Relaxed point defects in LiSe2YbSrSbAl (R-3m)

Each is one defect in a periodic cell, named by the atoms that it adds and removes. Nearby atoms may have rearranged, and its site needn't be the most stable one. Unless it was free, the lattice is the bulk crystal's, which may come from another functional.

One Se vacancy (Al14Li14Sb14Se27Sr14Yb14), relaxed in r2SCAN:
97
Lattice="-8.5864 -7.4361 0 2.1466 -11.1541 0 -4.2932 -2.4787 22.9709" pbc="T T T"
Li -4.293 -4.957 0.8
Li -6.432 -16.114 0.854
Li -4.288 -12.398 0.854
Li -0.006 -12.399 0.854
Li -6.439 -8.668 0.854
Li -2.148 -8.668 0.854
Li -0.007 -4.96 0.854
Se -6.441 -13.633 1.718
Se -2.147 -13.644 1.706
Se -4.293 -9.916 1.718
Se 0 -9.915 1.717
Se -6.43 -6.191 1.706
Se -2.156 -6.191 1.706
Se 0 -2.478 1.718
Yb -4.287 -14.876 3.374
Yb -6.44 -11.154 3.378
Yb -2.147 -11.157 3.377
Yb -8.584 -7.435 3.377
Yb -4.293 -7.429 3.374
Yb -0.002 -7.434 3.377
Yb -2.153 -3.721 3.374
Se -6.44 -16.111 5.001
Se -8.588 -12.393 5.002
Se -4.292 -12.395 5.002
Se 0 -12.394 5.001
Se -6.439 -8.674 5.002
Se -2.147 -8.675 5.001
Se -4.293 -4.957 5.006
Sr -6.44 -13.633 6.874
Sr -2.146 -13.632 6.876
Sr -8.587 -9.914 6.874
Sr -4.293 -9.915 6.874
Sr 0 -9.915 6.874
Sr -6.441 -6.197 6.876
Sr -2.146 -6.197 6.876
Sb -8.586 -14.872 9.118
Sb -4.293 -14.872 9.118
Sb -6.44 -11.154 9.117
Sb -2.147 -11.154 9.118
Sb -8.587 -7.436 9.117
Sb -4.293 -7.436 9.118
Sb -2.146 -3.718 9.118
Al -6.44 -16.112 10.202
Al -8.586 -12.393 10.203
Al -4.293 -12.393 10.203
Al 0 -12.394 10.202
Al -6.44 -8.675 10.202
Al -2.146 -8.675 10.203
Al -4.293 -4.957 10.203
Al -6.441 -16.112 12.759
Al -8.587 -12.393 12.759
Al -4.293 -12.393 12.76
Al -10.733 -8.676 12.759
Al -6.44 -8.675 12.759
Al -2.146 -8.676 12.76
Al -4.294 -4.958 12.759
Sb -8.586 -17.352 13.847
Sb -6.44 -13.633 13.846
Sb -2.146 -13.633 13.846
Sb -8.586 -9.914 13.847
Sb -4.293 -9.914 13.847
Sb -6.441 -6.197 13.847
Sb -2.147 -6.197 13.847
Sr -8.586 -14.873 16.083
Sr -4.294 -14.871 16.083
Sr -10.733 -11.153 16.083
Sr -6.438 -11.154 16.083
Sr -2.147 -11.155 16.083
Sr -8.587 -7.436 16.086
Sr -4.294 -7.436 16.083
Se -6.44 -16.122 17.972
Se -8.586 -12.394 17.96
Se -4.293 -12.393 17.959
Se -10.724 -8.67 17.972
Se -6.449 -8.671 17.972
Se -2.147 -8.676 17.96
Se -4.294 -4.957 17.96
Yb -8.602 -17.341 19.575
Yb -10.733 -13.633 19.584
Yb -6.438 -13.637 19.586
Yb -2.144 -13.629 19.586
Yb -8.587 -9.933 19.575
Yb -4.298 -9.914 19.586
Yb -6.424 -6.188 19.575
Se -10.73 -18.59 21.241
Se -8.584 -14.874 21.24
Se -4.294 -14.875 21.241
Se -10.733 -11.152 21.24
Se -6.441 -11.152 21.241
Se -4.296 -7.437 21.24
Li -10.731 -16.113 22.105
Li -6.44 -16.149 22.086
Li -8.586 -12.391 22.105
Li -4.293 -12.394 22.105
Li -10.701 -8.657 22.086
Li -6.473 -8.657 22.086
Li -4.296 -4.959 22.105
